Relaxed structures from a DFT study of these cases:
- bulk wurtzite Al0.67Sc0.33N; ordered alloy with zigzag chains of the rarer cation, stress-free
- bulk fcc Cu; stress-free
- a shorted capacitor of wurtzite Al0.67Sc0.33N (0001) between Cu(111) electrodes; 8 cation planes thick, ordered alloy with zigzag chains of the rarer cation, fcc Cu strained to fit the film, abrupt single-domain model

They can include metastable forms, forms that only their symmetry keeps from distorting, and reference structures, such as a clean host or a free molecule. Many lattices were held, and may come from another functional. Learned potentials proposed many of the starting structures, and made any amorphous part.

An electrode's bulk crystal (Cu), relaxed in r2SCAN+rVV10 with the lattice free:
{"group": "Fm-3m", "cell": {"a": 3.569}, "sites": [["Cu", "4a", 0, 0, 0]]}

A periodic stack of film and electrode (48 Al, 80 Cu, 72 N and 24 Sc atoms), relaxed in r2SCAN+rVV10 with its third lattice vector free:
224
Lattice="0 9.8101 0 -8.4546 4.9051 0 4.398 0.4942 30.7718" pbc="T T T"
Al -2.746 8.324 0.028
Al -8.364 11.703 0.051
N -2.627 2.048 1.81
N 0.192 3.301 1.805
N -5.472 6.916 1.823
N 0.174 6.9 1.929
N -2.663 8.22 1.902
N -5.454 13.13 1.869
N -2.91 5.124 2.055
N -5.697 10.011 2.083
N -0.092 10.026 2.141
Sc -6.431 5.113 2.338
Sc -0.802 5.1 2.312
Sc -3.59 10.043 2.325
Al -0.877 1.917 2.476
Al -3.688 3.445 2.469
Al -3.713 6.795 2.475
Al -6.511 8.331 2.466
Al -0.887 8.327 2.496
Al -6.5 11.696 2.48
N -0.962 2.018 4.346
N -3.766 3.335 4.346
N -6.598 8.227 4.341
N -3.786 6.899 4.353
N -0.958 8.232 4.372
N -6.575 11.798 4.36
N -6.352 5.112 4.525
N -0.717 5.114 4.517
N -3.523 10.03 4.518
Sc -2.801 5.12 4.837
Sc -5.612 10.012 4.824
Sc 0.007 10.027 4.81
Al 0.084 3.446 4.948
Al -5.558 6.789 4.948
Al 0.092 6.787 4.934
Al -2.739 8.344 4.94
Al -2.731 11.706 4.949
Al -5.544 13.247 4.943
N 0.162 3.34 6.829
N -5.482 6.895 6.829
N 0.162 6.893 6.823
N -2.666 8.242 6.825
N -2.658 11.805 6.829
N -5.473 13.147 6.827
N -2.889 5.119 7.014
N -5.701 10.019 7.005
N -0.075 10.024 7.003
Sc -6.447 5.113 7.323
Sc -0.803 5.119 7.331
Sc -3.62 10.023 7.332
Al -0.877 1.891 7.416
Al -3.696 3.44 7.42
Al -3.701 6.797 7.417
Al -6.514 8.346 7.419
Al -0.88 8.343 7.404
Al -6.512 11.696 7.41
N -0.954 1.991 9.301
N -3.773 3.338 9.303
N -3.776 6.899 9.301
N -6.59 8.248 9.303
N -0.956 8.243 9.293
N -6.588 11.798 9.297
N -6.365 5.117 9.507
N -0.727 5.118 9.507
N -3.544 10.023 9.513
Sc -2.817 5.119 9.811
Sc -5.632 10.024 9.825
Sc 0 10.02 9.814
Al 0.086 3.434 9.894
Al -5.553 6.802 9.895
Al 0.086 6.802 9.89
Al -2.732 8.338 9.895
Al -2.732 11.708 9.898
Al -5.551 13.242 9.894
N 0.166 3.333 11.773
N -5.473 6.907 11.775
N 0.167 6.906 11.77
N -2.651 8.237 11.778
N -2.651 11.811 11.779
N -5.471 13.14 11.774
N -2.895 5.119 11.996
N -5.704 10.024 12.023
N -0.074 10.024 12.005
Sc -6.422 5.118 12.268
Sc -0.79 5.12 12.267
Sc -3.597 10.024 12.28
Al -0.879 1.908 12.386
Al -3.702 3.43 12.384
Al -3.702 6.808 12.383
Al -6.523 8.329 12.389
Al -0.88 8.33 12.385
Al -6.523 11.719 12.388
N -0.959 2.019 14.268
N 1.848 3.316 14.272
N -3.784 6.917 14.266
N 1.848 6.924 14.271
N -0.959 8.22 14.266
N -3.784 13.131 14.266
N -6.336 5.119 14.438
N -0.705 5.119 14.429
N -3.514 10.026 14.468
Sc -2.803 5.119 14.708
Sc -5.628 10.025 14.675
Sc 0.017 10.024 14.692
Al 0.079 3.452 14.882
Al -5.555 6.793 14.872
Al 0.079 6.787 14.881
Al -2.727 8.339 14.866
Al -2.726 11.712 14.87
Al -5.554 13.256 14.873
N 0.143 3.357 16.789
N -2.917 5.12 16.832
N -5.491 6.901 16.776
N 0.144 6.885 16.787
N -2.658 8.232 16.764
N -5.717 10.025 16.794
N -0.081 10.024 16.81
N -2.655 11.82 16.77
N -5.489 13.15 16.776
Sc -3.657 10.026 17.215
Al 1.95 3.49 17.334
Al -3.694 6.772 17.341
Al 1.951 6.752 17.332
Sc 1.968 10.024 17.315
Sc -0.874 5.122 17.357
Al -0.864 8.386 17.352
Al -0.86 11.665 17.358
Al -3.695 13.279 17.356
Cu -5.507 10.048 19.538
Cu 0.847 3.911 19.737
Cu 0.846 6.385 19.739
Cu -5.477 7.577 19.67
Cu -1.263 10.05 19.653
Cu -5.481 12.516 19.669
Cu 0.844 1.469 19.767
Cu -1.267 7.596 19.81
Cu -3.368 8.81 19.754
Cu 0.843 8.819 19.784
Cu -3.377 11.288 19.758
Cu -1.273 12.507 19.817
Cu -3.372 6.361 19.865
Cu -3.38 13.729 19.888
Cu -5.487 14.943 19.915
Cu -1.258 5.15 19.994
Cu 1.557 2.673 21.844
Cu 1.55 5.141 21.819
Cu -4.792 8.821 21.807
Cu -4.797 11.271 21.827
Cu -0.56 3.892 21.945
Cu -4.789 6.367 21.944
Cu -2.674 7.591 21.937
Cu 1.56 7.604 21.889
Cu -0.569 8.827 21.885
Cu -2.671 10.044 21.853
Cu 1.542 10.034 21.926
Cu -0.57 11.252 21.866
Cu -2.691 5.138 22.018
Cu -0.552 6.391 21.958
Cu -2.683 12.489 21.972
Cu -4.793 13.71 22.015
Cu 0.13 2.636 23.94
Cu 2.256 3.886 23.891
Cu 2.261 6.347 23.944
Cu -4.084 10.027 23.94
Cu 2.25 1.415 23.983
Cu 0.132 5.121 23.963
Cu -4.087 7.562 23.991
Cu 0.137 7.592 24.005
Cu -1.978 8.794 23.983
Cu 0.134 10.012 23.986
Cu -1.985 11.24 24.006
Cu -1.991 3.893 24.071
Cu -4.1 5.11 24.137
Cu -1.982 6.338 24.071
Cu 2.247 8.786 24.107
Cu -4.096 12.462 24.117
Cu 0.831 3.87 25.943
Cu 2.958 2.643 26.009
Cu 2.984 5.109 26.007
Cu 0.845 6.365 26.008
Cu 0.854 11.222 26.034
Cu -1.275 7.565 26.118
Cu -3.381 8.777 26.068
Cu -1.279 9.997 26.056
Cu -1.284 12.486 26.087
Cu -1.267 5.107 26.179
Cu -3.377 6.328 26.228
Cu 0.842 8.804 26.215
Cu -3.383 11.239 26.226
Cu 2.958 7.542 26.281
Cu 2.942 10.005 26.267
Cu -3.384 13.703 26.306
Cu 1.553 5.103 27.919
Cu 1.532 2.686 28.009
Cu -0.567 11.233 28.01
Cu 3.629 3.862 28.08
Cu -0.51 6.351 28.145
Cu 3.635 1.499 28.234
Cu -0.474 3.879 28.198
Cu -0.578 8.794 28.246
Cu -2.666 9.966 28.203
Cu 1.526 7.55 28.298
Cu -2.663 7.579 28.252
Cu -2.617 12.433 28.322
Cu -2.585 5.158 28.417
Cu 3.639 6.234 28.418
Cu 3.656 8.819 28.365
Cu 1.466 10.099 28.406
N 3.421 2.519 30.016
N 0.581 3.831 30.029
N -2.208 8.73 30.007
N 0.594 7.397 30.112
N -2.194 12.262 30.24
N 3.445 8.741 30.301
N -2.031 5.59 30.482
N 3.659 5.638 30.504
N 0.884 10.504 30.484
Sc 1.574 5.605 30.639
Al 1.645 2.402 30.694
Al -1.191 7.273 30.718
Al -3.985 8.853 30.693
Sc -1.209 10.495 30.682
Sc 4.352 0.728 30.751
Al -1.176 3.923 30.76
